Relaxed surfaces of La4AlN3 (I4mm)

Miller indices refer to the conventional cell with roughly a = 3.8 Å, c = 71.1 Å. A slab's termination, or an adsorbate's site, needn't be the most stable one. Unless it was free, the lattice is the bulk crystal's, which may come from another functional.

A (110) slab with La8N4 beyond the crystal's formula (13 Al, 60 La and 43 N atoms), relaxed in r2SCAN:
116
Lattice="5.2856 0 0 -2.6428 35.9327 0 0 0 26.2112" pbc="T T F"
La 2.643 35.87 7.645
Al 2.643 1.845 7.896
La 0 12.119 7.893
La 2.643 14.865 7.88
La 0 17.471 7.908
La 2.643 20.082 7.898
La 0 22.649 7.896
La 2.643 25.21 7.888
La 0 27.799 7.881
La 2.643 30.43 7.871
La 0 33.114 7.904
La 0 3.703 8.025
La 0 8.072 8.005
Al 2.643 9.99 7.998
N 0 14.402 7.966
N 2.643 17.159 8.001
N 0 19.906 7.998
N 2.643 22.614 7.994
N 0 25.336 7.982
N 2.643 28.075 7.977
N 0 30.818 7.989
N 2.643 33.664 8.007
Al 0 5.96 10.346
N 0 12.077 10.347
N 2.643 14.597 10.304
N 0 17.33 10.308
N 2.643 19.973 10.306
N 0 22.637 10.3
N 2.643 25.285 10.292
N 0 27.941 10.297
N 2.643 30.643 10.311
N 0 33.341 10.335
Al 0 1.786 10.52
La 2.643 3.983 10.526
La 2.642 7.984 10.549
Al 0 10.148 10.472
La 0 14.701 10.46
La 2.643 17.402 10.482
La 0 20.034 10.467
La 2.643 22.652 10.462
La 0 25.256 10.457
La 2.643 27.861 10.455
La 0 30.481 10.455
La 2.643 33.106 10.472
La 0 35.826 10.476
La 2.643 12.073 10.566
Al 2.643 1.862 13.106
La 0 3.975 13.106
Al 2.643 5.982 13.106
La 0 8.028 13.106
Al 2.643 10.138 13.106
La 0 12.057 13.106
N 2.643 12.092 13.106
N 0 14.58 13.106
La 2.643 14.707 13.106
N 2.644 17.247 13.106
La 0 17.376 13.106
N 0.001 19.908 13.106
La 2.642 20.035 13.106
N 2.642 22.604 13.106
La 0 22.662 13.106
N -0.002 25.3 13.106
La 2.643 25.269 13.106
La 0 27.865 13.106
N 2.643 27.991 13.106
La 2.643 30.492 13.106
N 0 30.73 13.106
La 0 33.106 13.106
N 2.643 33.362 13.106
La 2.643 35.803 13.106
La 2.643 12.073 15.646
Al 0 1.786 15.691
La 2.643 3.983 15.685
La 2.642 7.984 15.662
Al 0 10.148 15.739
La 2.643 17.402 15.73
La 0 20.034 15.744
La 2.643 22.652 15.749
La 2.643 33.106 15.74
La 0 35.826 15.735
La 0 14.701 15.751
La 0 25.256 15.755
La 2.643 27.861 15.756
La 0 30.481 15.756
Al 0 5.96 15.865
N 0 12.077 15.864
N 2.643 14.597 15.907
N 0 17.33 15.903
N 2.643 19.973 15.905
N 0 22.637 15.911
N 2.643 25.285 15.919
N 0 27.941 15.915
N 2.643 30.643 15.9
N 0 33.341 15.877
La 0 3.703 18.186
La 0 8.072 18.206
Al 2.643 9.99 18.214
N 0 14.402 18.245
N 2.643 17.159 18.21
N 0 19.906 18.213
N 2.643 22.614 18.217
N 0 25.336 18.229
N 2.643 28.075 18.234
N 0 30.818 18.222
N 2.643 33.664 18.204
Al 2.643 1.845 18.315
La 0 12.119 18.319
La 2.643 14.865 18.331
La 0 17.471 18.303
La 2.643 20.082 18.313
La 0 22.649 18.315
La 2.643 25.21 18.323
La 0 27.799 18.331
La 2.643 30.43 18.34
La 0 33.114 18.307
La 2.643 35.87 18.566

A (110) slab with La20N16 beyond the crystal's formula (9 Al, 56 La and 43 N atoms), relaxed in r2SCAN:
108
Lattice="5.2856 0 0 -2.6428 35.9327 0 0 0 26.2112" pbc="T T F"
La 2.643 35.748 7.569
La 0 12.187 7.916
La 2.643 14.909 7.889
La 0 17.518 7.901
La 2.643 20.107 7.897
La 0 22.692 7.892
La 2.643 25.252 7.887
La 0 27.835 7.882
La 2.643 30.413 7.851
La 0 33.034 7.862
N 0 14.402 7.974
N 2.642 17.234 8.006
N 0 19.923 8.001
N 2.643 22.64 8.003
N -0.001 25.32 7.992
N 2.643 28.051 7.976
N 0 30.713 7.965
N 2.643 33.613 7.957
Al 0 1.639 10.263
N -0.001 12.086 10.336
N 2.642 14.64 10.299
N -0.001 17.364 10.312
N 2.643 20.009 10.309
N 0 22.663 10.304
N 2.643 25.312 10.299
N 0 27.952 10.296
N 2.643 30.654 10.287
N 0.001 33.278 10.263
La 0 35.798 10.436
La 2.643 3.73 10.45
La 2.643 7.99 10.517
Al -0.001 10.148 10.511
La 0 14.74 10.466
La 2.643 17.427 10.481
La 0 20.062 10.468
La 2.643 22.682 10.46
La 0 25.291 10.456
La 2.643 27.897 10.459
La 0 30.513 10.45
La 2.643 33.129 10.451
La 2.643 12.093 10.56
Al 0 5.828 10.799
Al 2.643 1.626 13.106
La -0.001 3.546 13.106
Al 2.643 5.807 13.106
La 0.001 8.077 13.106
Al 2.643 10.153 13.106
La 0 12.144 13.106
N 2.643 12.095 13.106
N 0.001 14.651 13.106
La 2.642 14.73 13.106
N 2.643 17.294 13.106
La 0 17.397 13.106
N 0.001 19.961 13.106
La 2.642 20.056 13.106
N 2.643 22.626 13.106
La 0 22.687 13.106
N -0.002 25.312 13.106
La 2.643 25.306 13.106
La 0 27.908 13.106
N 2.645 27.975 13.106
La 2.643 30.536 13.106
N 0 30.723 13.106
La 0 33.12 13.106
N 2.642 33.269 13.106
La 2.643 35.671 13.106
Al 0 5.828 15.412
La 2.643 7.99 15.694
Al -0.001 10.148 15.7
La 2.643 12.093 15.651
La 0 14.74 15.746
La 2.643 17.427 15.731
La 0 20.062 15.744
La 2.643 3.73 15.761
La 2.643 22.682 15.751
La 0 25.291 15.755
La 2.643 27.897 15.752
La 0 30.513 15.761
La 2.643 33.129 15.761
La 0 35.798 15.776
Al 0 1.639 15.948
N -0.001 12.086 15.875
N 2.642 14.64 15.912
N -0.001 17.364 15.899
N 2.643 20.009 15.902
N 0 22.663 15.907
N 2.643 25.312 15.912
N 0 27.952 15.915
N 2.643 30.654 15.925
N 0.001 33.278 15.949
N 0 14.402 18.237
N 2.642 17.234 18.205
N 0 19.923 18.21
N 2.643 22.64 18.209
N -0.001 25.32 18.219
N 2.643 28.051 18.236
N 0 30.713 18.247
La 0 12.187 18.295
La 2.643 14.909 18.322
La 0 17.518 18.31
La 2.643 20.107 18.314
La 0 22.692 18.319
La 2.643 25.252 18.325
La 0 27.835 18.33
La 0 33.034 18.349
N 2.643 33.613 18.254
La 2.643 30.413 18.36
La 2.643 35.748 18.642

A (110) slab with La14N10 beyond the crystal's formula (11 Al, 58 La and 43 N atoms), relaxed in r2SCAN:
112
Lattice="5.2856 0 0 -2.6428 35.9327 0 0 0 26.2112" pbc="T T F"
La 2.643 35.847 7.571
La 2.643 30.411 7.848
La 0 12.177 7.925
La 2.643 14.9 7.891
La 0 17.507 7.906
La 2.643 20.092 7.902
La 0 22.67 7.897
La 2.643 25.228 7.886
La 0 27.807 7.875
La 0 33.074 7.864
Al 2.643 1.879 7.968
N 0 14.398 7.977
N 2.643 17.231 8.01
N 0 19.924 8.006
N 2.643 22.64 8.003
N 0 25.334 7.985
N 2.643 28.066 7.964
N 0 30.788 7.952
N 2.643 33.667 7.963
La 0 3.78 8.131
N 0 12.084 10.344
N 2.643 14.638 10.298
N 0 17.359 10.311
N 2.643 20 10.311
N 0 22.656 10.303
N 2.643 25.303 10.294
N 0 27.946 10.286
N 2.643 30.639 10.287
N 0 33.289 10.287
La 2.643 7.998 10.374
La 0 30.498 10.446
La 2.643 33.093 10.449
La 0 35.755 10.448
Al 0 1.703 10.46
Al 0 5.979 10.527
Al 0 10.14 10.516
La 0 14.727 10.467
La 2.643 17.416 10.483
La 0 20.052 10.471
La 2.643 22.673 10.462
La 0 25.283 10.458
La 2.643 27.886 10.456
La 2.643 3.919 10.649
La 2.643 12.08 10.564
Al 2.643 1.708 13.106
La 0 3.744 13.106
Al 2.643 5.997 13.106
La 0 7.979 13.106
Al 2.643 10.122 13.106
La 0 12.123 13.106
N 2.643 12.073 13.106
N 0 14.642 13.106
La 2.643 14.716 13.106
N 2.643 17.272 13.106
La 0 17.383 13.106
N 0 19.934 13.106
La 2.643 20.047 13.106
N 2.643 22.596 13.106
La 0 22.685 13.106
N 0 25.278 13.106
La 2.643 25.306 13.106
La 0 27.906 13.106
N 2.643 27.949 13.106
La 2.643 30.512 13.106
N 0 30.682 13.106
La 0 33.081 13.106
N 2.643 33.276 13.106
La 2.643 35.698 13.106
La 2.643 3.919 15.562
La 2.643 12.08 15.647
Al 0 5.979 15.684
Al 0 10.14 15.695
La 0 14.727 15.744
La 2.643 17.416 15.728
La 0 20.052 15.74
La 2.643 22.673 15.749
Al 0 1.703 15.751
La 2.643 7.998 15.837
La 0 25.283 15.753
La 2.643 27.886 15.755
La 0 30.498 15.765
La 2.643 33.093 15.762
La 0 35.755 15.764
N 0 12.084 15.867
N 2.643 14.638 15.913
N 0 17.359 15.901
N 2.643 20 15.9
N 0 22.656 15.908
N 2.643 25.303 15.917
N 0 27.946 15.925
N 2.643 30.639 15.924
N 0 33.289 15.924
La 0 3.78 18.08
Al 2.643 1.879 18.243
N 0 14.398 18.235
N 2.643 17.231 18.201
N 0 19.924 18.206
N 2.643 22.64 18.208
N 0 25.334 18.226
N 2.643 28.066 18.248
N 2.643 33.667 18.248
La 0 12.177 18.286
La 2.643 14.9 18.32
La 0 17.507 18.305
La 2.643 20.092 18.31
La 0 22.67 18.315
La 2.643 25.228 18.325
La 0 27.807 18.336
N 0 30.788 18.259
La 0 33.074 18.347
La 2.643 30.411 18.364
La 2.643 35.847 18.641

A (110) slab with Al2La8 beyond the crystal's formula (15 Al, 60 La and 39 N atoms), relaxed in r2SCAN:
114
Lattice="5.2856 0 0 -2.6428 35.9327 0 0 0 26.2112" pbc="T T F"
La 2.643 35.758 7.531
La 0 3.894 7.738
La 0 7.957 7.75
Al 2.643 1.802 7.929
Al 2.643 9.997 7.94
La 0 12.131 7.894
La 2.643 14.79 7.943
La 0 22.966 7.939
La 2.643 25.568 7.936
La 0 28.019 7.945
La 2.643 30.524 7.897
La 0 33.069 7.86
N 2.643 33.525 7.932
N 0 14.568 7.999
La 0 17.123 7.99
N 2.643 17.227 8.038
La 2.643 19.653 7.97
N 0 25.283 8.008
N 2.643 28.003 8.004
N 0 30.717 7.975
Al 2.643 5.902 8.061
Al 0 1.742 10.281
Al 0 5.933 10.347
N 0 12.038 10.308
N 2.643 14.561 10.331
N 2.643 19.958 10.27
N 0 22.686 10.275
N 2.643 25.314 10.324
N 0 28.005 10.327
N 2.643 30.693 10.306
N 0 33.316 10.283
Al 0 10.1 10.379
N 0 17.294 10.353
La 0 14.622 10.534
La 0 19.979 10.548
La 0 25.388 10.527
La 2.643 28.02 10.521
La 0 30.601 10.488
La 2.643 33.173 10.455
La 0 35.778 10.461
La 2.643 3.869 10.59
La 2.643 8.022 10.579
La 2.643 12.016 10.564
La 2.643 17.283 10.567
La 2.643 22.675 10.553
Al 2.643 1.811 13.106
La 0 3.95 13.106
Al 2.643 5.958 13.106
La 0 7.979 13.106
Al 2.643 10.095 13.106
La 0 11.952 13.106
N 2.643 12.036 13.106
N 0 14.49 13.106
La 2.643 14.621 13.106
La 0 17.33 13.106
N 2.643 17.253 13.106
N 0 19.977 13.106
La 2.643 19.989 13.106
La 0 22.672 13.106
N 2.643 22.663 13.106
N 0 25.329 13.106
La 2.643 25.348 13.106
La 0 28.001 13.106
N 2.643 28.034 13.106
La 2.643 30.62 13.106
N 0 30.769 13.106
La 0 33.192 13.106
N 2.643 33.469 13.106
La -2.643 35.928 13.106
La 2.643 3.869 15.621
La 2.643 8.022 15.632
La 2.643 12.016 15.647
La 2.643 17.283 15.644
La 0 14.622 15.677
La 0 19.979 15.663
La 2.643 22.675 15.658
La 0 25.388 15.684
La 2.643 28.02 15.69
La 0 30.601 15.723
Al 0 10.1 15.832
La 2.643 33.173 15.756
La 0 35.778 15.75
Al 0 1.742 15.93
Al 0 5.933 15.864
N 0 12.038 15.903
N 2.643 14.561 15.88
N 0 17.294 15.859
N 2.643 19.958 15.941
N 0 22.686 15.936
N 2.643 25.314 15.887
N 0 28.005 15.884
N 2.643 30.693 15.905
N 0 33.316 15.928
Al 2.643 5.902 18.15
N 0 14.568 18.212
La 0 17.123 18.221
N 2.643 17.227 18.173
La 2.643 19.653 18.241
N 0 25.283 18.204
N 2.643 28.003 18.207
N 0 30.717 18.236
Al 2.643 1.802 18.282
Al 2.643 9.997 18.271
La 0 12.131 18.317
La 2.643 14.79 18.268
La 0 22.966 18.272
La 2.643 25.568 18.275
La 0 28.019 18.267
La 2.643 30.524 18.314
N 2.643 33.525 18.279
La 0 33.069 18.351
La 0 3.894 18.474
La 0 7.957 18.461
La 2.643 35.758 18.68

A (110) slab with La14N12 beyond the crystal's formula (11 Al, 58 La and 45 N atoms), relaxed in r2SCAN:
114
Lattice="5.2856 0 0 -2.6428 35.9327 0 0 0 26.2112" pbc="T T F"
La 2.643 35.886 7.645
La 0 12.128 7.8
Al 2.643 10.145 7.947
N 2.643 12.057 7.941
La 2.643 14.656 7.877
La 0 17.304 7.884
La 2.643 19.864 7.879
La 0 22.483 7.89
La 2.643 25.12 7.897
La 0 27.794 7.93
La 2.643 30.469 7.936
N 0 14.499 7.966
N 2.643 17.304 8.003
N 0 19.928 7.998
N 2.643 22.689 8.005
N 0 25.388 8.025
La 0 33.16 7.97
La 0 8.048 8.094
N 2.643 28.143 8.053
N 0 30.843 8.073
N 2.643 33.748 8.062
La 2.643 3.888 10.237
Al 0 1.861 10.254
N 0 12.05 10.343
N 2.643 14.567 10.319
N 0 17.249 10.297
N 2.643 19.895 10.31
N 0 22.555 10.306
N 2.643 25.246 10.34
Al 0 10.139 10.393
La 2.643 17.282 10.445
La 0 19.899 10.449
La 2.643 22.513 10.447
N 0 27.943 10.362
N 2.643 30.724 10.376
N 0 33.447 10.367
La 2.643 0.058 10.5
Al 0 5.894 10.5
La 2.643 12.041 10.465
La 0 14.639 10.451
La 0 25.145 10.456
La 2.643 27.796 10.482
La 0 30.491 10.496
La 2.643 33.212 10.511
La 2.643 8.026 10.645
La 0 0.037 13.106
Al 2.643 1.985 13.106
La 0 3.884 13.106
Al 2.643 5.85 13.106
La 0 8.107 13.106
Al 2.643 10.184 13.106
La 0 12.022 13.106
N 2.643 12.119 13.106
N 0 14.607 13.106
La 2.643 14.634 13.106
La 0 17.279 13.106
N 2.643 17.314 13.106
La 2.643 19.888 13.106
N 0 19.954 13.106
La 0 22.507 13.106
N 2.643 22.667 13.106
La 2.643 25.13 13.106
N 0 25.38 13.106
La 0 27.799 13.106
N 2.643 28.129 13.106
La 2.643 30.524 13.106
N 0 30.893 13.106
La 0 33.242 13.106
N 2.643 33.58 13.106
La 2.643 8.026 15.566
La 2.643 0.058 15.711
Al 0 5.894 15.711
La 2.643 12.041 15.746
La 2.643 27.796 15.729
La 0 30.491 15.715
La 2.643 33.212 15.7
Al 0 10.139 15.818
La 0 14.639 15.761
La 2.643 17.282 15.766
La 0 19.899 15.762
La 2.643 22.513 15.764
La 0 25.145 15.755
N 0 27.943 15.849
N 2.643 30.724 15.835
N 0 33.447 15.844
N 0 12.05 15.868
N 2.643 14.567 15.892
N 0 17.249 15.914
N 2.643 19.895 15.901
N 0 22.555 15.905
N 2.643 25.246 15.871
Al 0 1.861 15.958
La 2.643 3.888 15.974
La 0 8.048 18.117
N 0 30.843 18.138
N 2.643 33.748 18.149
N 0 14.499 18.245
N 2.643 17.304 18.208
N 0 19.928 18.213
N 2.643 22.689 18.206
N 0 25.388 18.186
N 2.643 28.143 18.158
La 0 33.16 18.241
Al 2.643 10.145 18.264
N 2.643 12.057 18.27
La 2.643 14.656 18.334
La 0 17.304 18.328
La 2.643 19.864 18.333
La 0 22.483 18.321
La 2.643 25.12 18.314
La 0 27.794 18.282
La 2.643 30.469 18.275
La 0 12.128 18.411
La 2.643 35.886 18.566

A (110) slab with Al2La8N2 beyond the crystal's formula (15 Al, 60 La and 41 N atoms), relaxed in r2SCAN:
116
Lattice="5.2856 0 0 -2.6428 35.9327 0 0 0 26.2112" pbc="T T F"
La 2.643 35.774 7.544
La 0 3.903 7.751
La 0 7.974 7.765
La 0 12.132 7.907
La 2.643 14.748 7.913
La 0 17.145 7.917
La 2.643 20.185 7.932
La 0 22.866 7.908
La 2.643 25.371 7.924
La 0 27.906 7.913
La 2.643 30.445 7.873
La 0 33.045 7.864
N 2.643 33.559 7.948
Al 2.643 1.812 7.957
Al 2.643 10.026 7.959
N 0 14.581 7.998
N 2.643 17.009 8.013
N 2.643 22.532 7.997
N 0 25.267 8
N 2.643 28.01 7.988
N 0 30.716 7.967
Al 2.643 5.905 8.077
Al 0 1.739 10.298
N 0 12.071 10.314
N 0 17.339 10.277
N 2.643 20.023 10.274
N 0 22.641 10.308
N 2.643 25.327 10.304
N 0 27.959 10.303
N 2.643 30.66 10.296
N 0 33.282 10.288
Al 0 5.945 10.355
Al 0 10.132 10.399
N 2.643 14.575 10.37
La 0 14.663 10.529
La 2.643 17.365 10.468
La 2.643 22.692 10.491
La 0 25.341 10.501
La 2.643 27.943 10.483
La 0 30.54 10.471
La 2.643 33.126 10.453
La 0 35.752 10.465
La 2.643 3.873 10.606
La 2.643 8.045 10.583
La 2.643 12.061 10.579
La 0 20.028 10.559
Al 2.643 1.793 13.106
La 0 3.95 13.106
Al 2.643 5.974 13.106
La 0 7.997 13.106
Al 2.643 10.126 13.106
La 0 11.998 13.106
N 2.643 12.067 13.106
N 0 14.543 13.106
La 2.643 14.698 13.106
N 2.643 17.308 13.106
La 0 17.359 13.106
N 0 19.969 13.106
La 2.643 20.007 13.106
La 0 22.674 13.106
N 2.643 22.686 13.106
N 0 25.328 13.106
La 2.643 25.316 13.106
La 0 27.95 13.106
N 2.643 28.026 13.106
La 2.643 30.558 13.106
N 0 30.736 13.106
La 0 33.148 13.106
N 2.643 33.449 13.106
La 2.643 35.902 13.106
La 2.643 3.873 15.605
La 2.643 8.045 15.628
La 2.643 12.061 15.632
La 0 14.663 15.683
La 2.643 17.365 15.743
La 0 20.028 15.652
La 2.643 22.692 15.72
La 0 25.341 15.71
La 2.643 27.943 15.728
La 0 30.54 15.74
La 0 35.752 15.746
Al 0 10.132 15.812
N 2.643 14.575 15.841
La 2.643 33.126 15.758
Al 0 1.739 15.914
Al 0 5.945 15.856
N 0 12.071 15.898
N 0 17.339 15.934
N 2.643 20.023 15.937
N 0 22.641 15.903
N 2.643 25.327 15.908
N 0 27.959 15.908
N 2.643 30.66 15.916
N 0 33.282 15.923
Al 2.643 5.905 18.134
N 0 14.581 18.213
N 2.643 17.009 18.198
N 2.643 22.532 18.214
N 0 25.267 18.212
N 2.643 28.01 18.223
N 0 30.716 18.244
Al 2.643 1.812 18.254
Al 2.643 10.026 18.252
La 0 12.132 18.305
La 2.643 14.748 18.298
La 0 17.145 18.294
La 2.643 20.185 18.279
La 0 22.866 18.303
La 2.643 25.371 18.287
La 0 27.906 18.298
La 2.643 30.445 18.338
La 0 33.045 18.347
N 2.643 33.559 18.263
La 0 7.974 18.446
La 0 3.903 18.46
La 2.643 35.774 18.667

A (110) slab with La20N18 beyond the crystal's formula (9 Al, 56 La and 45 N atoms), relaxed in r2SCAN:
110
Lattice="5.2856 0 0 -2.6428 35.9327 0 0 0 26.2112" pbc="T T F"
La -2.619 35.794 7.585
La 0.12 12.246 7.8
La 2.698 14.761 7.859
La 0.066 17.377 7.898
La 2.673 19.945 7.887
La 0.036 22.558 7.885
La 2.644 25.175 7.879
La 0.004 27.806 7.892
La 2.644 30.429 7.875
La 0.006 33.073 7.893
N 2.407 12.472 8.019
N -0.036 14.615 7.994
N 2.482 17.485 8.039
N -0.031 20.003 8.02
N 2.55 22.74 8.011
N 0.003 25.384 8.006
N 2.629 28.107 8.006
N 0.002 30.766 8.003
N 2.644 33.661 7.994
Al 0.061 1.671 10.267
N 0.044 12.026 10.337
La 2.679 12.07 10.337
N 0.017 17.297 10.33
N 0.007 22.607 10.32
N 2.649 25.286 10.328
N 0 27.94 10.327
N 2.645 30.676 10.321
N 0.001 33.316 10.298
La 2.682 3.717 10.424
N 2.709 14.645 10.414
N 2.669 19.971 10.352
La 0.003 25.219 10.45
La 0.017 35.838 10.438
Al 0.044 10.118 10.534
La 0.033 14.695 10.461
La 2.667 17.344 10.472
La 0.019 19.978 10.46
La 2.654 22.597 10.453
La 2.644 27.844 10.464
La 0 30.495 10.462
La 2.645 33.145 10.466
La 2.702 7.916 10.571
Al 0.242 5.8 10.789
Al 2.517 1.672 13.106
La -0.166 3.594 13.106
Al 2.371 5.763 13.106
La -0.107 8.019 13.106
Al 2.598 10.175 13.106
La 0.007 12.074 13.106
N 2.588 12.086 13.106
N -0.045 14.601 13.106
La 2.664 14.634 13.106
La 0.037 17.345 13.106
N 2.514 17.379 13.106
N -0.047 19.977 13.106
La 2.653 19.972 13.106
La 0.014 22.61 13.106
N 2.594 22.689 13.106
La 2.64 25.223 13.106
N -0.002 25.359 13.106
La -0.001 27.85 13.106
N 2.647 28.059 13.106
La 2.638 30.521 13.106
N -0.015 30.791 13.106
La -0.012 33.152 13.106
N 2.623 33.359 13.106
La 2.563 35.748 13.106
Al 0.242 5.8 15.422
La 2.702 7.916 15.64
Al 0.044 10.118 15.677
La 0.033 14.695 15.75
La 2.667 17.344 15.739
La 2.644 27.844 15.747
La 0 30.495 15.749
La 2.645 33.145 15.746
La 2.682 3.717 15.787
N 2.709 14.645 15.797
La 0.019 19.978 15.751
La 2.654 22.597 15.758
La 0.003 25.219 15.762
La 0.017 35.838 15.773
Al 0.061 1.671 15.944
N 0.044 12.026 15.874
La 2.679 12.07 15.874
N 0.017 17.297 15.881
N 2.669 19.971 15.859
N 0.007 22.607 15.891
N 2.649 25.286 15.883
N 0 27.94 15.884
N 2.645 30.676 15.891
N 0.001 33.316 15.913
N 2.407 12.472 18.192
N -0.036 14.615 18.217
N 2.482 17.485 18.173
N -0.031 20.003 18.191
N 2.55 22.74 18.2
N 0.003 25.384 18.205
N 2.629 28.107 18.205
N 0.002 30.766 18.208
N 2.644 33.661 18.217
La 0.066 17.377 18.313
La 2.673 19.945 18.324
La 0.036 22.558 18.327
La 2.644 25.175 18.332
La 0.004 27.806 18.319
La 2.644 30.429 18.336
La 0.006 33.073 18.318
La 0.12 12.246 18.411
La 2.698 14.761 18.352
La -2.619 35.794 18.627

A (110) slab with La30N22 beyond the crystal's formula (7 Al, 58 La and 43 N atoms), relaxed in r2SCAN:
108
Lattice="5.2856 0 0 -2.6428 35.9327 0 0 0 26.2112" pbc="T T F"
La 2.645 35.82 7.568
La -0.001 12.121 7.92
La 2.642 14.85 7.9
La 0 17.471 7.91
La 2.642 20.069 7.906
La 0 22.655 7.902
La 2.643 25.213 7.895
La 0.001 27.805 7.89
La 2.644 30.396 7.861
La 0.001 33.058 7.875
N -0.001 14.337 7.987
N 2.641 17.176 8.012
N 0 19.882 8.008
N 2.642 22.613 8.006
N 0.001 25.306 7.994
N 2.644 28.058 7.979
N 0.002 30.74 7.974
N 2.645 33.7 7.991
La 0 5.173 9.793
Al 0.002 1.803 10.29
N -0.001 11.994 10.329
N 2.642 14.575 10.311
N -0.001 17.308 10.318
N 2.643 19.969 10.315
N 0 22.63 10.309
N 2.643 25.287 10.303
N 0.001 27.938 10.302
N 2.644 30.655 10.304
N 0.001 33.307 10.278
La 0.002 35.795 10.376
Al -0.001 10.054 10.541
La -0.001 14.683 10.473
La 2.642 17.382 10.486
La 0 20.022 10.473
La 2.643 22.647 10.467
La 0 25.262 10.463
La 2.644 27.871 10.466
La 0.001 30.498 10.456
La 2.645 33.125 10.46
La 2.644 3.568 10.624
La 2.642 7.938 10.63
La 2.641 12.032 10.557
Al 2.643 1.567 13.106
La -0.001 3.71 13.106
Al 2.637 5.744 13.106
La -0.008 7.946 13.106
Al 2.639 10.08 13.106
N 2.641 12.022 13.106
La -0.002 12.067 13.106
N -0.002 14.558 13.106
La 2.642 14.67 13.106
N 2.641 17.235 13.106
La -0.001 17.354 13.106
N 0.001 19.905 13.106
La 2.642 20.016 13.106
N 2.64 22.59 13.106
La 0 22.656 13.106
N -0.003 25.28 13.106
La 2.643 25.279 13.106
La 0 27.889 13.106
N 2.646 27.967 13.106
La 2.644 30.519 13.106
N 0.002 30.718 13.106
La 0.002 33.143 13.106
N 2.647 33.31 13.106
La 2.644 35.723 13.106
La 2.644 3.568 15.587
La 2.642 7.938 15.581
Al -0.001 10.054 15.67
La 2.641 12.032 15.654
La -0.001 14.683 15.738
La 2.642 17.382 15.725
La 0 20.022 15.738
La 2.643 22.647 15.745
La 0 25.262 15.749
La 2.644 27.871 15.745
La 0.001 30.498 15.755
La 2.645 33.125 15.751
La 0.002 35.795 15.835
Al 0.002 1.803 15.921
N -0.001 11.994 15.882
N 2.642 14.575 15.9
N -0.001 17.308 15.893
N 2.643 19.969 15.897
N 0 22.63 15.902
N 2.643 25.287 15.908
N 0.001 27.938 15.91
N 2.644 30.655 15.907
N 0.001 33.307 15.933
La 0 5.173 16.418
N -0.001 14.337 18.224
N 2.641 17.176 18.199
N 0 19.882 18.203
N 2.642 22.613 18.205
N 0.001 25.306 18.217
N 2.644 28.058 18.233
N 0.002 30.74 18.237
N 2.645 33.7 18.22
La -0.001 12.121 18.291
La 2.642 14.85 18.311
La 0 17.471 18.301
La 2.642 20.069 18.305
La 0 22.655 18.309
La 2.643 25.213 18.316
La 0.001 27.805 18.321
La 0.001 33.058 18.336
La 2.644 30.396 18.35
La 2.645 35.82 18.643

A (110) slab (12 Al, 48 La and 36 N atoms), relaxed in r2SCAN with the first 48 atoms held:
96
Lattice="5.2856 0 0 -2.6428 35.9327 0 0 0 23.5684" pbc="T T F"
La 2.643 0.067 10.463
Al 0 1.946 10.463
La 2.643 4.008 10.463
Al 0 6.007 10.463
La 2.643 7.992 10.463
Al 0 10.095 10.463
N 0 12.015 10.463
La 2.643 11.972 10.463
N 2.643 14.548 10.463
La 0 14.556 10.463
La 2.643 17.188 10.463
N 0 17.277 10.463
La 0 19.819 10.463
N 2.643 19.954 10.463
La 2.643 22.469 10.463
N 0 22.671 10.463
La 0 25.143 10.463
N 2.643 25.389 10.463
La 2.643 27.834 10.463
N 0 28.115 10.463
La 0 30.538 10.463
N 2.643 30.855 10.463
La 2.643 33.227 10.463
N 0 33.584 10.463
La 0 0.067 13.106
Al 2.643 1.946 13.106
La 0 4.008 13.106
Al 2.643 6.007 13.106
La 0 7.992 13.106
Al 2.643 10.095 13.106
La 0 11.972 13.106
N 2.643 12.015 13.106
N 0 14.548 13.106
La 2.643 14.556 13.106
La 0 17.188 13.106
N 2.643 17.277 13.106
La 2.643 19.819 13.106
N 0 19.954 13.106
La 0 22.469 13.106
N 2.643 22.671 13.106
La 2.643 25.143 13.106
N 0 25.389 13.106
La 0 27.834 13.106
N 2.643 28.115 13.106
La 2.643 30.538 13.106
N 0 30.855 13.106
La 0 33.227 13.106
N 2.643 33.584 13.106
La 0 0.017 7.64
Al 2.643 1.91 7.831
La 0 3.954 7.753
La 0 8.036 7.83
Al 2.643 10.241 7.786
La 0 12.116 7.833
La 2.643 14.617 7.9
La 0 17.235 7.934
La 2.643 19.844 7.921
La 0 22.495 7.939
La 2.643 25.175 7.937
La 0 27.871 7.942
La 2.643 30.574 7.925
La 0 33.25 7.939
Al 2.643 5.964 7.955
N 2.643 12.163 7.95
N 0 14.609 7.992
N 2.643 17.376 8.046
N 0 20.016 8.04
N 2.643 22.759 8.048
N 0 25.476 8.045
N 2.643 28.217 8.041
N 0 30.935 8.036
N 2.643 33.685 7.996
N 0 17.376 15.523
N 2.643 20.016 15.528
N 0 22.759 15.52
N 2.643 25.476 15.523
N 0 28.217 15.527
N 2.643 30.935 15.532
Al 0 5.964 15.613
N 0 12.163 15.618
N 2.643 14.609 15.576
La 2.643 17.235 15.635
La 0 19.844 15.648
La 2.643 22.495 15.63
La 0 25.175 15.632
La 2.643 27.871 15.627
La 0 30.574 15.643
La 2.643 33.25 15.63
N 0 33.685 15.573
Al 0 1.91 15.738
La 2.643 8.036 15.738
La 2.643 12.116 15.736
La 0 14.617 15.668
La 2.643 3.954 15.815
Al 0 10.241 15.783
La 2.643 0.017 15.928
